Relaxed structures from a DFT study of gaseous GeCl4(NHMe2); name: tetrachloro(dimethylamine)germanium

They can include metastable forms and fragments. An ion may have rearranged or come apart. Learned potentials proposed many of the starting structures.

The neutral form of GeCl4(NHMe2) (2 C, 4 Cl, 1 Ge, 7 H and 1 N atoms, singlet), relaxed in ωB97X-D3(BJ):
15
pbc="F F F"
Ge 1.525 0.913 -0.3
Cl 3.203 2.12 -0.998
Cl 2.657 -0.91 -0.061
Cl 0.31 1.292 -2.045
Cl 1.242 1.986 1.551
C -0.491 -1.491 -0.458
N -0.201 -0.309 0.381
C -1.444 0.451 0.628
H -1.266 -2.115 0.015
H -0.853 -1.147 -1.435
H 0.419 -2.083 -0.6
H 0.164 -0.631 1.275
H -2.209 -0.202 1.077
H -1.816 0.835 -0.33
H -1.241 1.293 1.298

The cation of GeCl4(NHMe2) (2 C, 4 Cl, 1 Ge, 7 H and 1 N atoms, charge +1, doublet), relaxed in ωB97X-D3(BJ):
15
pbc="F F F"
Ge -1.026 0.404 -2.861
Cl -0.312 2.008 -1.626
Cl 0.179 0.258 -4.557
Cl -0.807 -1.335 -1.65
Cl -3.04 0.722 -3.299
C 1.683 -0.502 1.019
N 0.396 0.128 0.998
C -0.618 -0.08 1.988
H 2.085 -0.564 -0.001
H 2.362 0.127 1.631
H 1.612 -1.491 1.493
H 0.174 0.75 0.21
H -0.186 -0.51 2.901
H -1.14 0.869 2.187
H -1.362 -0.786 1.566

The anion of GeCl4(NHMe2) (2 C, 4 Cl, 1 Ge, 7 H and 1 N atoms, charge -1, doublet), relaxed in ωB97X-D3(BJ):
15
pbc="F F F"
Ge 1.74 0.719 -0.206
Cl 3.879 1.361 -0.655
Cl 0.853 2.75 -0.023
Cl 2.028 0.289 2.168
Cl 1.093 0.22 -2.429
C -0.361 -1.582 0.315
N -0.462 -0.131 0.386
C -1.629 0.406 -0.3
H -1.266 -2.089 0.705
H -0.213 -1.874 -0.736
H 0.513 -1.908 0.897
H -0.408 0.182 1.349
H -2.575 -0.03 0.08
H -1.539 0.189 -1.375
H -1.652 1.497 -0.176

The neutral form of GeCl3(NHMe2) (2 C, 3 Cl, 1 Ge, 7 H and 1 N atoms, doublet), relaxed in ωB97X-D3(BJ):
14
pbc="F F F"
Ge 0.611 -1.764 -0.336
Cl -1.551 -2.254 0.209
Cl 1.757 -2.022 1.5
Cl 2.193 -1.087 -1.878
C -0.257 0.641 1.282
N 0.251 0.245 -0.05
C -0.603 0.765 -1.143
H 0.423 0.266 2.056
H -0.329 1.737 1.341
H -1.247 0.192 1.426
H 1.191 0.619 -0.177
H -0.153 0.497 -2.108
H -0.692 1.859 -1.067
H -1.596 0.305 -1.056

The cation of GeCl3(NHMe2) (2 C, 3 Cl, 1 Ge, 7 H and 1 N atoms, charge +1, singlet), relaxed in ωB97X-D3(BJ):
14
pbc="F F F"
Ge 0.422 -0.753 -1.487
Cl 2.467 -0.55 -1.84
Cl -0.15 -2.634 -0.798
Cl -0.759 -0.006 -3.033
C 0.909 0.101 1.214
N 0.065 0.445 0.025
C -1.393 0.486 0.366
H 0.712 0.829 2.013
H 0.639 -0.907 1.554
H 1.968 0.132 0.932
H 0.34 1.376 -0.298
H -1.967 0.791 -0.518
H -1.705 -0.516 0.689
H -1.548 1.205 1.182

The anion of GeCl3(NHMe2) (2 C, 3 Cl, 1 Ge, 7 H and 1 N atoms, charge -1, singlet), relaxed in ωB97X-D3(BJ):
14
pbc="F F F"
Ge 0.206 -2.111 -0.251
Cl -1.958 -2.185 0.495
Cl 1.192 -2.422 1.754
Cl 2.626 1.415 -1.228
C -0.008 0.601 1.133
N 0.236 -0.056 -0.16
C -0.666 0.46 -1.206
H 0.736 0.253 1.858
H 0.091 1.692 1.009
H -1.014 0.343 1.494
H 1.199 0.256 -0.474
H -0.48 -0.084 -2.144
H -0.449 1.525 -1.379
H -1.712 0.312 -0.901
